Relaxed structures from a DFT study of the reaction Al(CH3)3(g) → Al(CH3)2* + CH3* (dissociative adsorption) at two neighbouring atoms of a step's edge (bare Si and bare Si) on otherwise H-covered 4H-SiC(000-1) with bilayer steps

They can include metastable forms and reference structures, such as a clean host or a free molecule. Learned potentials proposed many of the starting structures, and made any amorphous part.

A slab (AlC83H79Si80), relaxed in r2SCAN+rVV10 with the first 96 atoms held:
243
Lattice="12.2996 0 0 0 21.3035 0 0 0 22.5" pbc="T T F"
H 0 0 6
H 3.075 0 6
H 6.15 0 6
H 9.225 0 6
H 1.537 2.663 6
H 4.612 2.663 6
H 7.687 2.663 6
H 10.762 2.663 6
H 0 5.326 6
H 3.075 5.326 6
H 6.15 5.326 6
H 9.225 5.326 6
H 1.537 7.989 6
H 4.612 7.989 6
H 7.687 7.989 6
H 10.762 7.989 6
H 0 10.652 6
H 3.075 10.652 6
H 6.15 10.652 6
H 9.225 10.652 6
H 1.537 13.315 6
H 4.612 13.315 6
H 7.687 13.315 6
H 10.762 13.315 6
H 0 15.978 6
H 3.075 15.978 6
H 6.15 15.978 6
H 9.225 15.978 6
H 1.537 18.641 6
H 4.612 18.641 6
H 7.687 18.641 6
H 10.762 18.641 6
Si 0 0 7.49
Si 3.075 0 7.49
Si 6.15 0 7.49
Si 9.225 0 7.49
Si 1.537 2.663 7.49
Si 4.612 2.663 7.49
Si 7.687 2.663 7.49
Si 10.762 2.663 7.49
Si 0 5.326 7.49
Si 3.075 5.326 7.49
Si 6.15 5.326 7.49
Si 9.225 5.326 7.49
Si 1.537 7.989 7.49
Si 4.612 7.989 7.49
Si 7.687 7.989 7.49
Si 10.762 7.989 7.49
Si 0 10.652 7.49
Si 3.075 10.652 7.49
Si 6.15 10.652 7.49
Si 9.225 10.652 7.49
Si 1.537 13.315 7.49
Si 4.612 13.315 7.49
Si 7.687 13.315 7.49
Si 10.762 13.315 7.49
Si 0 15.978 7.49
Si 3.075 15.978 7.49
Si 6.15 15.978 7.49
Si 9.225 15.978 7.49
Si 1.537 18.641 7.49
Si 4.612 18.641 7.49
Si 7.687 18.641 7.49
Si 10.762 18.641 7.49
C 0 1.775 8.117
C 3.075 1.775 8.117
C 6.15 1.775 8.117
C 9.225 1.775 8.117
C 1.537 4.438 8.117
C 4.612 4.438 8.117
C 7.687 4.438 8.117
C 10.762 4.438 8.117
C 0 7.101 8.117
C 3.075 7.101 8.117
C 6.15 7.101 8.117
C 9.225 7.101 8.117
C 1.537 9.764 8.117
C 4.612 9.764 8.117
C 7.687 9.764 8.117
C 10.762 9.764 8.117
C 0 12.427 8.117
C 3.075 12.427 8.117
C 6.15 12.427 8.117
C 9.225 12.427 8.117
C 1.537 15.09 8.117
C 4.612 15.09 8.117
C 7.687 15.09 8.117
C 10.762 15.09 8.117
C 0 17.753 8.117
C 3.075 17.753 8.117
C 6.15 17.753 8.117
C 9.225 17.753 8.117
C 1.537 20.416 8.117
C 4.612 20.416 8.117
C 7.687 20.416 8.117
C 10.762 20.416 8.117
Si 0.001 1.78 10.003
Si 3.074 1.779 10
Si 6.149 1.778 10.003
Si 9.225 1.779 10.003
Si 1.538 4.44 9.999
Si 4.607 4.433 9.993
Si 7.686 4.437 9.999
Si 10.764 4.44 9.999
Si 0.003 7.103 10.002
Si 3.069 7.106 10.001
Si 6.147 7.09 9.998
Si 9.229 7.101 9.999
Si 1.546 9.756 10.01
Si 4.582 9.762 10.005
Si 7.703 9.765 9.995
Si 10.771 9.761 10
Si 0.004 12.422 10
Si 3.069 12.425 9.997
Si 6.147 12.427 9.994
Si 9.231 12.426 9.997
Si 1.537 15.091 10.008
Si 4.611 15.092 10.007
Si 7.688 15.092 10.007
Si 10.765 15.091 10.008
Si 0 17.748 10.014
Si 3.075 17.749 10.014
Si 6.15 17.749 10.013
Si 9.225 17.748 10.013
Si 1.537 20.424 9.986
Si 4.612 20.423 9.986
Si 7.687 20.423 9.986
Si 10.762 20.423 9.986
C 1.537 0.889 10.59
C 4.611 0.889 10.59
C 7.687 0.889 10.59
C 10.762 0.889 10.59
C 0 3.554 10.592
C 3.073 3.55 10.581
C 6.148 3.555 10.591
C 9.225 3.555 10.592
C 1.537 6.214 10.581
C 4.609 6.209 10.57
C 7.687 6.217 10.585
C 10.762 6.216 10.583
C 0.002 8.873 10.634
C 3.074 8.864 10.646
C 6.15 8.875 10.645
C 9.228 8.874 10.633
C 1.539 11.533 10.632
C 4.611 11.539 10.623
C 7.688 11.535 10.629
C 10.764 11.534 10.631
C 0.001 14.195 10.629
C 3.075 14.197 10.628
C 6.15 14.197 10.627
C 9.226 14.196 10.629
C 0 19.537 10.567
C 3.075 19.537 10.567
C 6.15 19.538 10.566
C 9.225 19.537 10.567
C 1.537 16.868 10.663
C 4.613 16.868 10.663
C 7.688 16.868 10.663
C 10.762 16.867 10.663
H 1.54 0.887 11.691
H 4.609 0.887 11.691
H 7.687 0.883 11.692
H 10.762 0.884 11.692
H 0.004 3.559 11.693
H 3.066 3.552 11.68
H 6.142 3.557 11.693
H 9.225 3.557 11.693
H 1.55 6.205 11.681
H 4.566 6.158 11.666
H 7.699 6.196 11.686
H 10.766 6.199 11.683
H 0 19.585 11.66
H 3.075 19.585 11.661
H 6.15 19.585 11.66
H 9.225 19.585 11.66
Si 0.014 8.869 12.519
Si 9.244 8.863 12.509
Si 6.141 9.056 12.476
Si 1.542 11.507 12.525
Si 4.601 11.548 12.507
Si 7.694 11.545 12.513
Si 10.771 11.518 12.522
Si 0.002 14.176 12.518
Si 3.072 14.182 12.517
Si 6.152 14.187 12.514
Si 9.228 14.181 12.516
Si 3.069 8.753 12.58
Si 1.537 16.849 12.564
Si 10.764 16.847 12.564
Si 4.612 16.85 12.564
Si 7.69 16.851 12.564
H 5.797 7.246 12.775
H 0.003 7.466 13.04
H 9.223 7.466 13.041
C 1.541 9.741 13.125
C 7.703 9.735 13.132
C 10.766 9.737 13.123
C 4.61 9.78 13.119
C 0.004 12.402 13.117
C 3.071 12.41 13.118
C 6.152 12.412 13.11
C 9.231 12.401 13.119
C 1.537 15.057 13.115
C 4.613 15.057 13.113
C 7.691 15.058 13.113
C 10.764 15.054 13.115
C 0 17.606 13.313
C 3.075 17.607 13.313
C 6.151 17.606 13.312
C 9.227 17.607 13.312
H 3.075 18.697 13.304
H 6.151 18.696 13.303
H 9.23 18.697 13.303
H 12.298 18.696 13.303
H 3.86 4.348 13.429
H 2.149 4.771 13.515
C 5.701 7.04 13.879
C 3.124 4.943 13.98
H 6.412 6.216 14.001
Al 3.651 6.852 14.14
H 1.52 9.729 14.225
H 10.768 9.737 14.222
H 4.644 9.806 14.216
H 7.687 9.764 14.229
H 0.004 12.407 14.218
H 3.08 12.411 14.218
H 6.146 12.418 14.211
H 9.228 12.409 14.219
H 1.538 15.044 14.216
H 4.613 15.044 14.214
H 7.688 15.045 14.214
H 10.764 15.042 14.216
H 0.001 17.304 14.369
H 3.075 17.305 14.369
H 6.151 17.304 14.368
H 9.226 17.305 14.369
H 6.065 7.862 14.503
H 3.07 4.514 14.988
C 3.155 7.67 15.89
H 3.37 8.741 15.976
H 2.084 7.549 16.086
H 3.679 7.178 16.717

A slab (AlC83H79Si80), relaxed in r2SCAN+rVV10 with the first 96 atoms held:
243
Lattice="12.2996 0 0 0 21.3035 0 0 0 22.5" pbc="T T F"
H 0 0 6
H 3.075 0 6
H 6.15 0 6
H 9.225 0 6
H 1.537 2.663 6
H 4.612 2.663 6
H 7.687 2.663 6
H 10.762 2.663 6
H 0 5.326 6
H 3.075 5.326 6
H 6.15 5.326 6
H 9.225 5.326 6
H 1.537 7.989 6
H 4.612 7.989 6
H 7.687 7.989 6
H 10.762 7.989 6
H 0 10.652 6
H 3.075 10.652 6
H 6.15 10.652 6
H 9.225 10.652 6
H 1.537 13.315 6
H 4.612 13.315 6
H 7.687 13.315 6
H 10.762 13.315 6
H 0 15.978 6
H 3.075 15.978 6
H 6.15 15.978 6
H 9.225 15.978 6
H 1.537 18.641 6
H 4.612 18.641 6
H 7.687 18.641 6
H 10.762 18.641 6
Si 0 0 7.49
Si 3.075 0 7.49
Si 6.15 0 7.49
Si 9.225 0 7.49
Si 1.537 2.663 7.49
Si 4.612 2.663 7.49
Si 7.687 2.663 7.49
Si 10.762 2.663 7.49
Si 0 5.326 7.49
Si 3.075 5.326 7.49
Si 6.15 5.326 7.49
Si 9.225 5.326 7.49
Si 1.537 7.989 7.49
Si 4.612 7.989 7.49
Si 7.687 7.989 7.49
Si 10.762 7.989 7.49
Si 0 10.652 7.49
Si 3.075 10.652 7.49
Si 6.15 10.652 7.49
Si 9.225 10.652 7.49
Si 1.537 13.315 7.49
Si 4.612 13.315 7.49
Si 7.687 13.315 7.49
Si 10.762 13.315 7.49
Si 0 15.978 7.49
Si 3.075 15.978 7.49
Si 6.15 15.978 7.49
Si 9.225 15.978 7.49
Si 1.537 18.641 7.49
Si 4.612 18.641 7.49
Si 7.687 18.641 7.49
Si 10.762 18.641 7.49
C 0 1.775 8.117
C 3.075 1.775 8.117
C 6.15 1.775 8.117
C 9.225 1.775 8.117
C 1.537 4.438 8.117
C 4.612 4.438 8.117
C 7.687 4.438 8.117
C 10.762 4.438 8.117
C 0 7.101 8.117
C 3.075 7.101 8.117
C 6.15 7.101 8.117
C 9.225 7.101 8.117
C 1.537 9.764 8.117
C 4.612 9.764 8.117
C 7.687 9.764 8.117
C 10.762 9.764 8.117
C 0 12.427 8.117
C 3.075 12.427 8.117
C 6.15 12.427 8.117
C 9.225 12.427 8.117
C 1.537 15.09 8.117
C 4.612 15.09 8.117
C 7.687 15.09 8.117
C 10.762 15.09 8.117
C 0 17.753 8.117
C 3.075 17.753 8.117
C 6.15 17.753 8.117
C 9.225 17.753 8.117
C 1.537 20.416 8.117
C 4.612 20.416 8.117
C 7.687 20.416 8.117
C 10.762 20.416 8.117
Si 0 1.779 10.003
Si 3.076 1.778 10.003
Si 6.151 1.779 10
Si 9.224 1.78 10.003
Si 1.538 4.436 9.999
Si 4.617 4.434 9.995
Si 7.686 4.44 9.999
Si 10.76 4.44 9.999
Si 3.078 7.089 9.997
Si 6.154 7.105 10.002
Si 9.221 7.103 10.002
Si 12.296 7.101 9.999
Si 1.52 9.766 9.994
Si 4.645 9.762 10.003
Si 7.679 9.756 10.009
Si 10.753 9.761 10.001
Si 3.078 12.427 9.995
Si 6.155 12.425 9.998
Si 9.22 12.421 10
Si 12.293 12.426 9.998
Si 1.537 15.092 10.007
Si 4.613 15.092 10.008
Si 7.688 15.091 10.008
Si 10.76 15.09 10.008
Si -0.001 17.748 10.014
Si 3.075 17.748 10.014
Si 6.15 17.748 10.014
Si 9.224 17.748 10.014
Si 1.537 20.423 9.986
Si 4.613 20.424 9.986
Si 7.687 20.424 9.986
Si 10.762 20.423 9.986
C 1.537 0.889 10.591
C 4.613 0.889 10.59
C 7.687 0.889 10.59
C 10.762 0.889 10.591
C 0 3.555 10.592
C 3.076 3.554 10.592
C 6.152 3.55 10.582
C 9.225 3.554 10.592
C 1.537 6.217 10.585
C 4.615 6.211 10.573
C 7.687 6.214 10.581
C 10.762 6.216 10.583
C 3.075 8.876 10.641
C 6.151 8.865 10.645
C 9.223 8.873 10.635
C 12.297 8.874 10.633
C 1.537 11.535 10.629
C 4.614 11.538 10.624
C 7.685 11.532 10.632
C 10.761 11.533 10.631
C -0.001 14.195 10.629
C 3.074 14.197 10.627
C 6.15 14.197 10.628
C 9.224 14.195 10.629
C 0 19.537 10.567
C 3.075 19.537 10.567
C 6.15 19.537 10.567
C 9.225 19.537 10.567
C 1.537 16.868 10.663
C 4.612 16.868 10.663
C 7.687 16.868 10.663
C 10.762 16.867 10.663
H 1.538 0.883 11.692
H 4.616 0.887 11.692
H 7.685 0.887 11.692
H 10.762 0.884 11.692
H -0.001 3.557 11.693
H 3.082 3.557 11.693
H 6.159 3.553 11.68
H 9.22 3.559 11.693
H 1.525 6.194 11.685
H 4.647 6.17 11.669
H 7.673 6.204 11.681
H 10.758 6.198 11.683
H 0 19.585 11.661
H 3.075 19.585 11.661
H 6.15 19.585 11.661
H 9.225 19.585 11.661
Si 9.211 8.868 12.52
Si 12.281 8.862 12.51
Si 3.087 9.067 12.465
Si 1.532 11.544 12.514
Si 4.623 11.546 12.508
Si 7.683 11.505 12.525
Si 10.753 11.517 12.522
Si 3.073 14.187 12.515
Si 6.152 14.181 12.517
Si 9.223 14.175 12.518
Si 12.297 14.181 12.517
Si 6.157 8.751 12.579
Si 4.612 16.849 12.564
Si 7.687 16.848 12.565
Si 10.761 16.847 12.565
Si 1.535 16.851 12.564
H 3.305 7.253 12.834
H 0.003 7.464 13.041
H 9.223 7.465 13.04
C 1.526 9.731 13.132
C 7.685 9.741 13.125
C 10.76 9.736 13.123
C 4.614 9.774 13.122
C 3.073 12.411 13.111
C 6.154 12.408 13.119
C 9.221 12.402 13.117
C 12.293 12.4 13.12
C 1.534 15.057 13.114
C 4.612 15.056 13.114
C 7.688 15.056 13.115
C 10.76 15.053 13.115
C 3.074 17.605 13.312
C 6.15 17.606 13.313
C 9.224 17.605 13.313
C 12.298 17.606 13.313
H 3.074 18.696 13.303
H 6.15 18.696 13.303
H 9.226 18.695 13.303
H 12.295 18.697 13.302
H 5.402 4.346 13.432
H 7.107 4.787 13.521
C 3.529 6.995 13.917
C 6.129 4.951 13.983
H 2.905 6.097 14.008
Al 5.576 6.857 14.138
H 7.705 9.728 14.225
H 10.756 9.736 14.222
H 1.548 9.761 14.229
H 4.573 9.797 14.218
H 3.079 12.417 14.212
H 6.146 12.409 14.219
H 9.221 12.407 14.218
H 12.297 12.408 14.22
H 1.536 15.045 14.215
H 4.611 15.044 14.215
H 7.687 15.043 14.216
H 10.76 15.041 14.216
H -0.001 17.305 14.369
H 3.074 17.303 14.368
H 6.15 17.304 14.369
H 9.224 17.303 14.369
H 3.083 7.741 14.583
H 6.185 4.525 14.992
C 6.097 7.684 15.877
H 7.181 7.631 16.025
H 5.817 8.738 15.99
H 5.643 7.148 16.719
